Relaxed surfaces of Mo2NiB2 (Immm)

Miller indices refer to the conventional cell with roughly a = 3.2 Å, b = 4.5 Å, c = 7.1 Å. A slab's termination, or an adsorbate's site, needn't be the most stable one. Unless it was free, the lattice is the bulk crystal's, which may come from another functional.

A (112) slab (8 B, 8 Mo and 4 Ni atoms), relaxed in RPBE:
20
Lattice="4.5393 0 0 -1.1932 5.472 0 0 0 21.7822" pbc="T T F"
B -0.575 4.485 7.376
Ni 0.603 1.063 7.706
Mo 2.85 2.553 7.683
B 0.5 3.151 7.729
Mo 1.706 5.091 7.975
B 1.812 1.114 9.406
Mo -0.585 4.594 9.639
Ni 1.67 3.176 9.846
Mo 3.955 1.791 10.015
B 1.577 5.251 10.243
B 2.947 3.241 11.539
Mo 1.762 1.228 11.767
Ni 2.854 5.315 11.936
Mo 0.569 3.897 12.143
B 3.905 1.905 12.376
Mo 2.818 3.4 13.807
Mo 2.867 0.467 14.099
Ni 0.574 1.957 14.077
B -0.515 5.34 14.053
B 0.559 4.006 14.406

A (112) slab with H added as an adsorbate (16 B, 1 H, 16 Mo and 8 Ni atoms), relaxed in RPBE with the first 20 atoms held:
41
Lattice="3.3461 5.472 0 -5.7325 5.472 0 0 0 21.7822" pbc="T T F"
B -0.575 4.485 6.126
B -1.768 9.957 6.126
Mo -1.689 2.553 6.433
Mo -2.883 8.025 6.433
Ni 0.603 1.063 6.456
B 0.5 3.151 6.479
Ni -0.59 6.535 6.456
B -0.693 8.623 6.479
Mo -2.833 5.091 6.725
Mo 1.706 5.091 6.725
B -3.92 6.586 8.156
B 0.619 6.586 8.156
Mo -0.585 4.594 8.389
Mo -1.778 10.066 8.389
Ni -2.87 3.176 8.596
Ni 1.67 3.176 8.596
Mo -0.584 1.791 8.765
Mo -1.778 7.263 8.765
B -2.962 5.251 8.993
B 1.577 5.251 8.993
B -1.589 3.237 10.29
B -2.788 8.71 10.294
Mo -3.972 6.701 10.517
Mo 0.575 6.698 10.524
Ni -1.684 5.317 10.688
Ni 2.859 5.312 10.68
Mo -3.972 3.9 10.893
Mo 0.569 3.896 10.89
B -0.617 1.899 11.138
B -1.827 7.375 11.133
Mo -1.708 3.393 12.554
Mo -2.92 8.87 12.572
B -5.058 5.324 12.704
B -0.546 5.357 12.807
Mo 1.66 5.935 12.83
Ni -0.615 7.44 12.825
Ni 0.569 1.955 12.875
Mo -2.874 5.935 12.857
B -3.952 4.009 13.139
B 0.525 4.035 13.145
H -3.569 7.502 13.761

A (112) slab with H added as an adsorbate (16 B, 1 H, 16 Mo and 8 Ni atoms), relaxed in RPBE with the first 20 atoms held:
41
Lattice="3.3461 5.472 0 -5.7325 5.472 0 0 0 21.7822" pbc="T T F"
B -0.575 4.485 6.126
B -1.768 9.957 6.126
Mo -1.689 2.553 6.433
Mo -2.883 8.025 6.433
Ni 0.603 1.063 6.456
B 0.5 3.151 6.479
Ni -0.59 6.535 6.456
B -0.693 8.623 6.479
Mo -2.833 5.091 6.725
Mo 1.706 5.091 6.725
B -3.92 6.586 8.156
B 0.619 6.586 8.156
Mo -0.585 4.594 8.389
Mo -1.778 10.066 8.389
Ni -2.87 3.176 8.596
Ni 1.67 3.176 8.596
Mo -0.584 1.791 8.765
Mo -1.778 7.263 8.765
B -2.962 5.251 8.993
B 1.577 5.251 8.993
B -1.592 3.24 10.287
B -2.785 8.716 10.291
Mo -3.968 6.708 10.52
Mo 0.572 6.698 10.535
Ni -1.682 5.319 10.693
Ni 2.863 5.315 10.684
Mo -3.967 3.894 10.893
Mo 0.571 3.897 10.888
B -0.627 1.906 11.126
B -1.816 7.381 11.109
Mo -1.707 3.399 12.55
Mo -2.906 8.863 12.571
B -5.039 5.343 12.722
Ni 0.571 1.959 12.825
B -0.509 5.332 12.774
Mo 1.682 5.923 12.841
Mo -2.872 5.958 12.864
Ni -0.614 7.442 12.871
B -3.931 4.038 13.122
B 0.557 4.008 13.158
H -2.165 7.504 13.793
